Relaxed structures from a DFT study of Nb at the Σ5 (001) twist grain boundary in bcc Mo

They can include metastable forms and reference structures, such as a clean host or a free molecule. Learned potentials proposed many of the starting structures, and made any amorphous part.

A periodic cell (Mo163Nb), relaxed in r2SCAN with the first 32 atoms held:
164
Lattice="9.9636 0 0 0 9.9636 0 -1.9842 1.9842 26.1971" pbc="T T T"
Mo 8.542 0.077 0
Mo 5.398 1.915 0
Mo 3.56 5.059 0
Mo 0.416 6.897 0
Mo 2.547 2.244 0.391
Mo 6.412 4.729 0.389
Mo 7.529 7.226 0.391
Mo 1.431 9.711 0.389
Mo 3.637 0.346 1.726
Mo 0.344 1.646 1.73
Mo 8.619 5.328 1.726
Mo 5.326 6.629 1.73
Mo 7.367 2.426 1.924
Mo 4.48 3.487 1.946
Mo 1.596 4.55 1.923
Mo 2.384 7.408 1.924
Mo 9.462 8.469 1.946
Mo 6.578 9.532 1.923
Mo 4.986 2.981 24.251
Mo 1.066 5.079 24.274
Mo 3.925 5.868 24.273
Mo 0.004 7.963 24.251
Mo 6.049 10.062 24.274
Mo -1.057 10.85 24.273
Mo 1.845 2.138 24.471
Mo -1.837 3.827 24.467
Mo 6.827 7.12 24.471
Mo 3.145 8.81 24.467
Mo 6.228 4.914 25.808
Mo -1.239 6.03 25.807
Mo 1.246 9.896 25.808
Mo 3.743 11.012 25.807
Mo 8.487 0.496 3.416
Mo 5.456 1.499 3.412
Mo 2.483 2.454 3.399
Mo 9.462 3.487 3.409
Mo 6.478 4.523 3.395
Mo 3.505 5.478 3.418
Mo 0.474 6.479 3.412
Mo 7.465 7.435 3.4
Mo 4.481 8.469 3.408
Mo 1.497 9.504 3.394
Mo 3.486 0.49 4.942
Mo 0.492 1.507 4.94
Mo 8.468 5.471 4.945
Mo 5.474 6.488 4.943
Mo 7.466 2.493 4.983
Mo 4.483 3.488 4.998
Mo 1.497 4.485 4.991
Mo 2.485 7.473 4.984
Mo 9.464 8.469 4.997
Mo 6.478 9.466 4.99
Mo 5.475 1.497 6.549
Mo 2.488 2.493 6.545
Mo 9.464 3.489 6.543
Mo 6.47 4.49 6.538
Mo 0.492 6.478 6.55
Mo 7.47 7.474 6.547
Mo 4.483 8.47 6.542
Mo 1.489 9.47 6.536
Mo 8.469 0.495 6.552
Mo 3.487 5.479 6.556
Mo 0.495 1.497 8.085
Mo 7.474 2.494 8.106
Mo 4.484 3.48 8.149
Mo 1.49 4.497 8.149
Mo 8.46 5.484 8.103
Mo 5.473 6.479 8.098
Mo 2.49 7.476 8.108
Mo -0.498 8.462 8.146
Mo 6.473 9.476 8.146
Mo 3.479 10.464 8.093
Mo 5.479 1.496 9.682
Mo 2.498 2.538 9.689
Mo -0.481 3.485 9.68
Mo 6.452 4.49 9.677
Mo 3.476 5.447 9.705
Mo 0.492 6.48 9.686
Mo 7.475 7.511 9.697
Mo 4.502 8.465 9.677
Mo 1.473 9.472 9.675
Mo 8.46 10.426 9.691
Mo 0.495 1.516 11.122
Mo 3.417 10.422 11.14
Mo 7.57 2.565 11.17
Mo 8.356 5.403 11.178
Mo 5.477 6.483 11.156
Mo 2.589 7.535 11.172
Mo -0.374 8.322 11.349
Mo 4.646 3.342 11.364
Mo 1.33 4.643 11.372
Mo 6.325 9.613 11.365
Mo 2.437 2.741 12.707
Mo 3.546 5.226 12.71
Mo 7.404 7.713 12.713
Mo 8.506 10.213 12.696
Mo -0.371 3.006 13.147
Mo 6.383 4.913 13.116
Mo 4.512 8.081 13.057
Nb 1.418 9.884 13.102
Mo 6.734 2.047 13.48
Mo -0.756 5.907 13.478
Mo 1.753 7.005 13.494
Mo 4.235 10.902 13.485
Mo 4.851 3.137 14.834
Mo 1.14 4.832 14.833
Mo -0.136 8.084 14.848
Mo 6.136 9.803 14.823
Mo 7.981 3.978 15.036
Mo 4.059 6.068 15.027
Mo 6.907 6.859 15.018
Mo -0.931 11.051 15.023
Mo 1.96 1.918 15.056
Mo 3.015 8.959 15.075
Mo 6.948 1.978 16.493
Mo 0.001 3.003 16.518
Mo 2.995 3.98 16.508
Mo 5.988 4.954 16.517
Mo -0.954 5.975 16.5
Mo 1.962 6.961 16.507
Mo 4.984 7.984 16.515
Mo 7.978 8.957 16.506
Mo 1.007 9.938 16.521
Mo 4.036 10.962 16.509
Mo 4.979 2.985 18.047
Mo -0.003 7.967 18.05
Mo 5.995 9.955 18.048
Mo 1.999 1.981 18.105
Mo 7.977 3.976 18.099
Mo 1.011 4.974 18.051
Mo 3.994 5.975 18.091
Mo 6.983 6.962 18.095
Mo 2.995 8.961 18.113
Mo -0.988 10.955 18.089
Mo 6.979 1.988 19.64
Mo 2.996 3.976 19.646
Mo 1.995 6.97 19.644
Mo 7.977 8.957 19.646
Mo 0.005 2.984 19.655
Mo 5.988 4.971 19.659
Mo -0.991 5.971 19.65
Mo 4.988 7.965 19.653
Mo 1.005 9.954 19.661
Mo 3.992 10.953 19.652
Mo 4.988 2.983 21.198
Mo 1.002 4.98 21.206
Mo 3.992 5.967 21.213
Mo 0.005 7.965 21.199
Mo 5.985 9.962 21.205
Mo -0.992 10.95 21.213
Mo 1.99 1.987 21.255
Mo 7.987 3.975 21.255
Mo 6.971 6.969 21.252
Mo 3.007 8.957 21.258
Mo 6.977 2.006 22.779
Mo 0.005 2.982 22.79
Mo 2.997 3.957 22.785
Mo 6.021 4.979 22.801
Mo -1.029 5.965 22.798
Mo 1.995 6.988 22.781
Mo 4.987 7.964 22.789
Mo 7.979 8.938 22.785
Mo 1.04 9.961 22.802
Mo 3.954 10.948 22.799

A periodic cell (Mo163Nb), relaxed in r2SCAN with the first 32 atoms held:
164
Lattice="9.9636 0 0 0 9.9636 0 -1.9842 1.9842 26.1971" pbc="T T T"
Mo 8.542 0.077 0
Mo 5.398 1.915 0
Mo 3.56 5.059 0
Mo 0.416 6.897 0
Mo 2.547 2.244 0.391
Mo 6.412 4.729 0.389
Mo 7.529 7.226 0.391
Mo 1.431 9.711 0.389
Mo 3.637 0.346 1.726
Mo 0.344 1.646 1.73
Mo 8.619 5.328 1.726
Mo 5.326 6.629 1.73
Mo 7.367 2.426 1.924
Mo 4.48 3.487 1.946
Mo 1.596 4.55 1.923
Mo 2.384 7.408 1.924
Mo 9.462 8.469 1.946
Mo 6.578 9.532 1.923
Mo 4.986 2.981 24.251
Mo 1.066 5.079 24.274
Mo 3.925 5.868 24.273
Mo 0.004 7.963 24.251
Mo 6.049 10.062 24.274
Mo -1.057 10.85 24.273
Mo 1.845 2.138 24.471
Mo -1.837 3.827 24.467
Mo 6.827 7.12 24.471
Mo 3.145 8.81 24.467
Mo 6.228 4.914 25.808
Mo -1.239 6.03 25.807
Mo 1.246 9.896 25.808
Mo 3.743 11.012 25.807
Mo 8.488 0.495 3.418
Mo 5.457 1.497 3.412
Mo 2.485 2.452 3.4
Mo 9.464 3.485 3.408
Mo 6.48 4.521 3.395
Mo 3.506 5.476 3.417
Mo 0.475 6.479 3.412
Mo 7.467 7.434 3.398
Mo 4.482 8.468 3.408
Mo 1.498 9.504 3.395
Mo 3.488 0.487 4.944
Mo 0.495 1.504 4.943
Mo 8.471 5.468 4.943
Mo 5.477 6.485 4.94
Mo 7.47 2.489 4.984
Mo 4.485 3.484 4.998
Mo 1.499 4.481 4.99
Mo 2.487 7.47 4.981
Mo 9.468 8.467 4.998
Mo 6.481 9.464 4.989
Mo 5.479 1.493 6.549
Mo 2.492 2.487 6.549
Mo -0.494 3.484 6.543
Mo 6.476 4.484 6.538
Mo 0.496 6.474 6.549
Mo 7.473 7.471 6.544
Mo 4.487 8.466 6.541
Mo 1.493 9.467 6.537
Mo 3.491 5.473 6.553
Mo 8.473 10.456 6.554
Mo 0.5 1.492 8.097
Mo 7.478 2.486 8.109
Mo 1.495 4.488 8.148
Mo 8.465 5.476 8.1
Mo 5.478 6.474 8.085
Mo 2.496 7.47 8.099
Mo -0.494 8.456 8.148
Mo 6.477 9.47 8.144
Mo 3.485 10.458 8.1
Mo 4.489 3.472 8.151
Mo 5.487 1.491 9.685
Mo 2.503 2.521 9.701
Mo -0.472 3.48 9.682
Mo 6.461 4.484 9.674
Mo 3.481 5.43 9.694
Mo 0.499 6.474 9.682
Mo 7.482 7.506 9.686
Mo 4.506 8.462 9.679
Mo 1.478 9.468 9.671
Mo 8.467 10.42 9.7
Mo 5.486 6.454 11.121
Mo 2.563 7.51 11.137
Mo 0.503 1.486 11.155
Mo 7.587 2.564 11.175
Mo 8.372 5.401 11.173
Mo 3.39 10.397 11.173
Mo 4.653 3.325 11.37
Mo 1.331 4.629 11.37
Mo -0.344 8.318 11.362
Mo 6.354 9.61 11.352
Mo 2.436 2.742 12.706
Mo 3.545 5.227 12.708
Mo 7.439 7.718 12.694
Mo 8.542 10.217 12.714
Mo -0.4 3.054 13.112
Nb 4.565 8.046 13.099
Mo 1.468 9.855 13.062
Mo 6.352 4.964 13.152
Mo 6.743 2.06 13.475
Mo -0.749 5.922 13.484
Mo 1.75 7.03 13.481
Mo 4.232 10.926 13.495
Mo 4.846 3.131 14.838
Mo 1.135 4.828 14.829
Mo -0.149 8.125 14.83
Mo 6.121 9.845 14.845
Mo 1.925 1.896 15.024
Mo 7.968 3.988 15.035
Mo 6.917 6.878 15.023
Mo -0.922 11.068 15.019
Mo 4.025 6.046 15.056
Mo 2.97 8.972 15.073
Mo 6.939 1.989 16.496
Mo -0.003 3.012 16.512
Mo 2.991 3.984 16.507
Mo 5.985 4.962 16.522
Mo -0.963 5.986 16.497
Mo 1.949 6.966 16.504
Mo 4.978 7.99 16.515
Mo 7.971 8.971 16.506
Mo 1.002 9.946 16.52
Mo 4.022 10.967 16.511
Mo 4.973 2.991 18.048
Mo 1.006 4.979 18.05
Mo -0.011 7.973 18.045
Mo 1.993 1.986 18.098
Mo 7.972 3.985 18.099
Mo 3.988 5.98 18.097
Mo 6.975 6.97 18.097
Mo 2.99 8.963 18.113
Mo 5.987 9.961 18.053
Mo -0.996 10.962 18.087
Mo 6.974 1.993 19.641
Mo 2.991 3.98 19.646
Mo -0.996 5.976 19.648
Mo 1.99 6.974 19.644
Mo 7.973 8.963 19.646
Mo 0.001 2.99 19.653
Mo 5.984 4.977 19.66
Mo 4.984 7.971 19.656
Mo 1.001 9.959 19.659
Mo 3.988 10.958 19.653
Mo 4.985 2.986 21.198
Mo 0.998 4.983 21.205
Mo 3.987 5.971 21.215
Mo 0.002 7.968 21.197
Mo 5.981 9.965 21.206
Mo -0.995 10.953 21.212
Mo 1.985 1.991 21.253
Mo 7.985 3.979 21.255
Mo 6.968 6.972 21.253
Mo 3.002 8.961 21.258
Mo 6.976 2.008 22.78
Mo 0.004 2.984 22.789
Mo 2.996 3.959 22.785
Mo 6.02 4.981 22.802
Mo -1.03 5.968 22.797
Mo 1.993 6.989 22.781
Mo 4.986 7.966 22.791
Mo 7.978 8.94 22.785
Mo 1.038 9.963 22.801
Mo 3.951 10.95 22.799

A periodic cell (Mo163Nb), relaxed in r2SCAN with the first 32 atoms held:
164
Lattice="9.9636 0 0 0 9.9636 0 -1.9842 1.9842 26.1971" pbc="T T T"
Mo 8.542 0.077 0
Mo 5.398 1.915 0
Mo 3.56 5.059 0
Mo 0.416 6.897 0
Mo 2.547 2.244 0.391
Mo 6.412 4.729 0.389
Mo 7.529 7.226 0.391
Mo 1.431 9.711 0.389
Mo 3.637 0.346 1.726
Mo 0.344 1.646 1.73
Mo 8.619 5.328 1.726
Mo 5.326 6.629 1.73
Mo 7.367 2.426 1.924
Mo 4.48 3.487 1.946
Mo 1.596 4.55 1.923
Mo 2.384 7.408 1.924
Mo 9.462 8.469 1.946
Mo 6.578 9.532 1.923
Mo 4.986 2.981 24.251
Mo 1.066 5.079 24.274
Mo 3.925 5.868 24.273
Mo 0.004 7.963 24.251
Mo 6.049 10.062 24.274
Mo -1.057 10.85 24.273
Mo 1.845 2.138 24.471
Mo -1.837 3.827 24.467
Mo 6.827 7.12 24.471
Mo 3.145 8.81 24.467
Mo 6.228 4.914 25.808
Mo -1.239 6.03 25.807
Mo 1.246 9.896 25.808
Mo 3.743 11.012 25.807
Mo 8.488 0.493 3.417
Mo 5.457 1.496 3.409
Mo 2.484 2.451 3.397
Mo 9.464 3.485 3.408
Mo 6.481 4.521 3.394
Mo 3.506 5.476 3.415
Mo 0.476 6.479 3.412
Mo 7.467 7.433 3.398
Mo 4.482 8.467 3.408
Mo 1.497 9.503 3.394
Mo 3.488 0.486 4.943
Mo 0.495 1.502 4.945
Mo 8.47 5.469 4.946
Mo 5.477 6.485 4.942
Mo 7.47 2.489 4.984
Mo 4.486 3.484 4.996
Mo 1.499 4.481 4.991
Mo 2.487 7.469 4.985
Mo 9.467 8.466 5
Mo 6.482 9.463 4.991
Mo 5.477 1.492 6.538
Mo 2.491 2.488 6.539
Mo -0.494 3.484 6.543
Mo 6.476 4.484 6.534
Mo 3.493 5.474 6.548
Mo 7.473 7.469 6.547
Mo 4.487 8.466 6.542
Mo 1.492 9.466 6.538
Mo 0.497 6.473 6.552
Mo 8.472 10.454 6.554
Mo 0.501 1.492 8.099
Mo 7.484 2.49 8.105
Mo 4.485 3.475 8.149
Mo 1.493 4.489 8.145
Mo 8.465 5.478 8.106
Mo 5.481 6.477 8.09
Mo 2.497 7.464 8.111
Mo 3.48 10.455 8.098
Mo -0.494 8.454 8.154
Mo 6.476 9.473 8.15
Mo 5.493 1.477 9.649
Mo 2.489 2.51 9.681
Mo -0.466 3.481 9.682
Mo 6.471 4.487 9.663
Mo 3.484 5.445 9.688
Mo 0.499 6.469 9.692
Mo 7.48 7.511 9.699
Mo 4.506 8.462 9.679
Mo 1.474 9.456 9.676
Mo 8.471 10.418 9.704
Mo 5.478 6.476 11.143
Mo 0.501 1.486 11.156
Mo 7.604 2.56 11.18
Mo 8.365 5.408 11.175
Mo 2.599 7.535 11.171
Mo 3.374 10.382 11.183
Nb 4.66 3.296 11.394
Mo 1.366 4.622 11.358
Mo -0.34 8.309 11.368
Mo 6.302 9.648 11.383
Mo 2.409 2.724 12.734
Mo 3.54 5.239 12.734
Mo 7.401 7.738 12.696
Mo 8.534 10.209 12.707
Mo -0.417 3.08 13.09
Mo 4.575 8.03 13.11
Mo 1.423 9.862 13.092
Mo 6.346 4.976 13.178
Mo 6.754 2.049 13.493
Mo -0.758 5.924 13.475
Mo 1.746 7.036 13.48
Mo 4.219 10.886 13.5
Mo 4.85 3.12 14.839
Mo 1.134 4.843 14.836
Mo -0.149 8.113 14.836
Mo 6.129 9.818 14.832
Mo 1.923 1.884 15.031
Mo 7.967 3.988 15.041
Mo 4.045 6.082 15.036
Mo 6.916 6.876 15.023
Mo 2.993 8.963 15.049
Mo -0.928 11.06 15.021
Mo 6.941 1.989 16.504
Mo -0.006 3.011 16.512
Mo 2.991 3.984 16.503
Mo 5.982 4.96 16.524
Mo -0.96 5.981 16.501
Mo 1.955 6.968 16.5
Mo 4.981 7.991 16.517
Mo 7.972 8.969 16.509
Mo 1 9.94 16.516
Mo 4.022 10.962 16.509
Mo 4.971 2.989 18.048
Mo -0.009 7.971 18.047
Mo 1.994 1.986 18.095
Mo 7.972 3.982 18.102
Mo 1.006 4.978 18.051
Mo 3.987 5.978 18.09
Mo 6.976 6.967 18.097
Mo 2.99 8.964 18.105
Mo 5.99 9.961 18.05
Mo -0.994 10.96 18.087
Mo 6.974 1.992 19.643
Mo 2.991 3.979 19.645
Mo 1.992 6.973 19.642
Mo 7.974 8.962 19.648
Mo 0.002 2.988 19.653
Mo 5.983 4.975 19.66
Mo -0.995 5.974 19.65
Mo 4.984 7.969 19.655
Mo 1.002 9.957 19.658
Mo 3.988 10.956 19.652
Mo 4.985 2.986 21.198
Mo 0.999 4.982 21.205
Mo 3.987 5.97 21.212
Mo 0.003 7.967 21.198
Mo 5.981 9.964 21.205
Mo -0.994 10.952 21.212
Mo 1.986 1.989 21.252
Mo 7.985 3.978 21.255
Mo 6.969 6.971 21.252
Mo 3.003 8.96 21.256
Mo 6.976 2.007 22.78
Mo 0.004 2.983 22.79
Mo 2.996 3.958 22.785
Mo 6.02 4.981 22.802
Mo -1.03 5.967 22.798
Mo 1.993 6.989 22.781
Mo 4.986 7.965 22.791
Mo 7.978 8.94 22.786
Mo 1.038 9.963 22.801
Mo 3.952 10.949 22.798

A periodic cell (Mo163Nb), relaxed in r2SCAN with the first 32 atoms held:
164
Lattice="9.9636 0 0 0 9.9636 0 -1.9842 1.9842 26.1971" pbc="T T T"
Mo 8.542 0.077 0
Mo 5.398 1.915 0
Mo 3.56 5.059 0
Mo 0.416 6.897 0
Mo 2.547 2.244 0.391
Mo 6.412 4.729 0.389
Mo 7.529 7.226 0.391
Mo 1.431 9.711 0.389
Mo 3.637 0.346 1.726
Mo 0.344 1.646 1.73
Mo 8.619 5.328 1.726
Mo 5.326 6.629 1.73
Mo 7.367 2.426 1.924
Mo 4.48 3.487 1.946
Mo 1.596 4.55 1.923
Mo 2.384 7.408 1.924
Mo 9.462 8.469 1.946
Mo 6.578 9.532 1.923
Mo 4.986 2.981 24.251
Mo 1.066 5.079 24.274
Mo 3.925 5.868 24.273
Mo 0.004 7.963 24.251
Mo 6.049 10.062 24.274
Mo -1.057 10.85 24.273
Mo 1.845 2.138 24.471
Mo -1.837 3.827 24.467
Mo 6.827 7.12 24.471
Mo 3.145 8.81 24.467
Mo 6.228 4.914 25.808
Mo -1.239 6.03 25.807
Mo 1.246 9.896 25.808
Mo 3.743 11.012 25.807
Mo 8.487 0.496 3.415
Mo 5.455 1.498 3.409
Mo 2.483 2.455 3.399
Mo 9.463 3.487 3.407
Mo 6.479 4.523 3.395
Mo 3.505 5.478 3.417
Mo 0.474 6.48 3.412
Mo 7.465 7.435 3.396
Mo 4.48 8.469 3.407
Mo 1.497 9.505 3.395
Mo 3.485 0.489 4.944
Mo 0.492 1.506 4.944
Mo 8.469 5.472 4.945
Mo 5.475 6.487 4.942
Mo 7.467 2.492 4.983
Mo 4.482 3.487 4.999
Mo 1.497 4.484 4.992
Mo 2.485 7.473 4.985
Mo 9.465 8.47 4.998
Mo 6.479 9.466 4.988
Mo 8.47 0.496 6.546
Mo 5.475 1.496 6.538
Mo 2.489 2.493 6.547
Mo 9.467 3.488 6.542
Mo 6.471 4.488 6.538
Mo 7.468 7.474 6.54
Mo 4.483 8.47 6.538
Mo 1.488 9.471 6.538
Mo 3.488 5.478 6.555
Mo 0.492 6.478 6.551
Mo 0.491 1.496 8.098
Mo 7.478 2.496 8.105
Mo 8.46 5.487 8.105
Mo 5.474 6.475 8.091
Mo 2.492 7.474 8.112
Mo -0.497 8.46 8.146
Mo 6.475 9.474 8.147
Mo 3.474 10.462 8.099
Mo 4.484 3.476 8.152
Mo 1.491 4.495 8.152
Mo 5.468 1.511 9.649
Mo 2.49 2.531 9.701
Mo -0.476 3.494 9.681
Mo 6.455 4.487 9.674
Mo 3.48 5.437 9.704
Mo 0.497 6.482 9.691
Mo 7.477 7.504 9.685
Mo 4.49 8.463 9.668
Mo 1.464 9.469 9.676
Mo 8.472 10.439 9.684
Mo 5.484 6.474 11.143
Mo 0.497 1.5 11.154
Mo 7.587 2.566 11.181
Mo 8.361 5.412 11.174
Mo 2.594 7.54 11.172
Mo 3.356 10.387 11.184
Mo 4.661 3.301 11.379
Mo 1.336 4.641 11.371
Mo -0.369 8.328 11.354
Nb 6.301 9.654 11.397
Mo 2.43 2.741 12.704
Mo 3.56 5.21 12.698
Mo 7.425 7.708 12.731
Mo 8.554 10.223 12.736
Mo -0.419 3.082 13.093
Mo 6.385 4.922 13.117
Mo 1.415 9.873 13.095
Mo 4.62 7.971 13.175
Mo 6.749 2.063 13.498
Mo -0.741 5.913 13.482
Mo 1.761 7.027 13.471
Mo 4.214 10.899 13.496
Mo 4.839 3.127 14.837
Mo 1.154 4.832 14.831
Mo -0.13 8.102 14.841
Mo 6.117 9.825 14.835
Mo 1.933 1.885 15.02
Mo 7.975 3.985 15.048
Mo 4.05 6.069 15.024
Mo 6.923 6.864 15.035
Mo 3 8.96 15.04
Mo -0.92 11.059 15.032
Mo 6.945 1.984 16.505
Mo 0.004 3.006 16.51
Mo 2.995 3.976 16.509
Mo 5.987 4.955 16.522
Mo -0.952 5.977 16.504
Mo 1.963 6.964 16.497
Mo 4.985 7.986 16.519
Mo 7.977 8.962 16.503
Mo 1.01 9.936 16.517
Mo 4.026 10.957 16.509
Mo 4.977 2.985 18.047
Mo -0.004 7.968 18.048
Mo 1.999 1.981 18.095
Mo 7.977 3.978 18.105
Mo 1.011 4.974 18.05
Mo 3.992 5.975 18.089
Mo 6.981 6.964 18.098
Mo 2.996 8.96 18.102
Mo 5.995 9.956 18.051
Mo -0.989 10.956 18.088
Mo 6.977 1.989 19.644
Mo 2.995 3.976 19.647
Mo 1.996 6.971 19.641
Mo 7.978 8.959 19.645
Mo 0.005 2.985 19.652
Mo 5.987 4.973 19.66
Mo -0.99 5.972 19.651
Mo 4.987 7.967 19.655
Mo 1.006 9.954 19.658
Mo 3.991 10.953 19.652
Mo 4.987 2.984 21.198
Mo 1.002 4.981 21.205
Mo 3.99 5.968 21.212
Mo 0.006 7.965 21.198
Mo 5.984 9.962 21.206
Mo -0.991 10.95 21.212
Mo 1.989 1.988 21.252
Mo 7.988 3.976 21.255
Mo 6.971 6.969 21.253
Mo 3.005 8.958 21.255
Mo 6.977 2.006 22.781
Mo 0.005 2.982 22.789
Mo 2.997 3.957 22.786
Mo 6.021 4.979 22.802
Mo -1.029 5.966 22.798
Mo 1.995 6.988 22.78
Mo 4.987 7.964 22.79
Mo 7.979 8.939 22.785
Mo 1.04 9.962 22.802
Mo 3.953 10.947 22.798

A periodic cell (Mo163Nb), relaxed in r2SCAN with the first 32 atoms held:
164
Lattice="9.9636 0 0 0 9.9636 0 -1.9842 1.9842 26.1971" pbc="T T T"
Mo 8.542 0.077 0
Mo 5.398 1.915 0
Mo 3.56 5.059 0
Mo 0.416 6.897 0
Mo 2.547 2.244 0.391
Mo 6.412 4.729 0.389
Mo 7.529 7.226 0.391
Mo 1.431 9.711 0.389
Mo 3.637 0.346 1.726
Mo 0.344 1.646 1.73
Mo 8.619 5.328 1.726
Mo 5.326 6.629 1.73
Mo 7.367 2.426 1.924
Mo 4.48 3.487 1.946
Mo 1.596 4.55 1.923
Mo 2.384 7.408 1.924
Mo 9.462 8.469 1.946
Mo 6.578 9.532 1.923
Mo 4.986 2.981 24.251
Mo 1.066 5.079 24.274
Mo 3.925 5.868 24.273
Mo 0.004 7.963 24.251
Mo 6.049 10.062 24.274
Mo -1.057 10.85 24.273
Mo 1.845 2.138 24.471
Mo -1.837 3.827 24.467
Mo 6.827 7.12 24.471
Mo 3.145 8.81 24.467
Mo 6.228 4.914 25.808
Mo -1.239 6.03 25.807
Mo 1.246 9.896 25.808
Mo 3.743 11.012 25.807
Mo 8.488 0.495 3.418
Mo 5.457 1.498 3.413
Mo 2.483 2.453 3.4
Mo 9.463 3.486 3.411
Mo 6.479 4.522 3.396
Mo 3.505 5.476 3.42
Mo 0.475 6.48 3.413
Mo 7.466 7.436 3.402
Mo 4.481 8.468 3.41
Mo 1.499 9.504 3.397
Mo 3.488 0.489 4.944
Mo 0.494 1.505 4.946
Mo 8.469 5.469 4.945
Mo 5.476 6.487 4.945
Mo 7.468 2.489 4.983
Mo 4.485 3.486 4.996
Mo 1.5 4.483 4.991
Mo 2.487 7.474 4.985
Mo 9.465 8.468 4.999
Mo 6.48 9.465 4.989
Mo 2.488 2.49 6.547
Mo 9.465 3.486 6.547
Mo 6.473 4.489 6.541
Mo 7.472 7.475 6.549
Mo 4.485 8.465 6.545
Mo 1.494 9.468 6.542
Mo 5.476 1.494 6.557
Mo 3.49 5.473 6.557
Mo 0.495 6.476 6.552
Mo 8.474 10.458 6.555
Mo 0.496 1.495 8.098
Mo 7.484 2.496 8.107
Mo 4.479 3.487 8.143
Mo 1.489 4.494 8.148
Mo 8.464 5.484 8.105
Mo 5.478 6.476 8.097
Mo 2.494 7.468 8.111
Mo -0.491 8.456 8.15
Mo 6.483 9.463 8.141
Mo 3.474 10.456 8.1
Nb 5.481 1.493 9.741
Mo 2.487 2.527 9.697
Mo -0.475 3.488 9.685
Mo 6.455 4.492 9.683
Mo 3.482 5.444 9.698
Mo 0.499 6.476 9.693
Mo 7.479 7.504 9.694
Mo 4.507 8.458 9.688
Mo 1.474 9.463 9.68
Mo 8.475 10.422 9.701
Mo 0.5 1.494 11.159
Mo 7.608 2.57 11.194
Mo 8.369 5.422 11.179
Mo 5.482 6.476 11.161
Mo 2.593 7.526 11.177
Mo 3.355 10.379 11.196
Mo 4.593 3.382 11.377
Mo 1.355 4.631 11.37
Mo -0.356 8.318 11.367
Mo 6.371 9.568 11.38
Mo 2.418 2.729 12.72
Mo 3.547 5.246 12.725
Mo 7.418 7.702 12.722
Mo 8.547 10.219 12.724
Mo -0.449 3.092 13.08
Mo 6.414 4.89 13.098
Mo 4.549 8.061 13.093
Mo 1.448 9.859 13.086
Mo 6.724 2.043 13.476
Mo -0.736 5.912 13.5
Mo 1.741 7.037 13.497
Mo 4.243 10.906 13.479
Mo 4.833 3.142 14.831
Mo 1.16 4.816 14.825
Mo -0.155 8.129 14.83
Mo 6.135 9.804 14.826
Mo 1.929 1.879 15.025
Mo 4.055 6.085 15.029
Mo 6.912 6.861 15.027
Mo -0.926 11.067 15.026
Mo 7.971 3.981 15.05
Mo 2.996 8.966 15.05
Mo 6.938 1.984 16.494
Mo 0.001 3.007 16.514
Mo 2.995 3.981 16.512
Mo 5.984 4.957 16.52
Mo -0.954 5.981 16.501
Mo 1.957 6.965 16.497
Mo 4.984 7.99 16.515
Mo 7.973 8.965 16.512
Mo 1.003 9.939 16.519
Mo 4.028 10.962 16.498
Mo 4.975 2.987 18.044
Mo 1.009 4.976 18.046
Mo -0.007 7.97 18.043
Mo 5.992 9.958 18.048
Mo 1.997 1.983 18.095
Mo 7.975 3.98 18.103
Mo 3.99 5.978 18.088
Mo 6.978 6.965 18.096
Mo 2.993 8.962 18.103
Mo -0.992 10.959 18.087
Mo 6.976 1.991 19.64
Mo 2.994 3.978 19.646
Mo -0.992 5.973 19.649
Mo 1.994 6.973 19.64
Mo 7.975 8.96 19.646
Mo 3.989 10.955 19.649
Mo 0.004 2.987 19.652
Mo 5.985 4.974 19.658
Mo 4.986 7.969 19.653
Mo 1.003 9.956 19.658
Mo 4.986 2.984 21.197
Mo 1 4.982 21.203
Mo 3.989 5.969 21.212
Mo 0.004 7.966 21.196
Mo 5.982 9.964 21.204
Mo -0.993 10.951 21.211
Mo 1.988 1.989 21.251
Mo 7.986 3.977 21.255
Mo 6.97 6.97 21.251
Mo 3.004 8.959 21.255
Mo 6.976 2.007 22.78
Mo 0.004 2.983 22.789
Mo 2.996 3.958 22.785
Mo 6.021 4.98 22.801
Mo -1.029 5.967 22.797
Mo 1.994 6.989 22.78
Mo 4.986 7.965 22.789
Mo 7.979 8.94 22.785
Mo 1.039 9.962 22.801
Mo 3.952 10.948 22.798
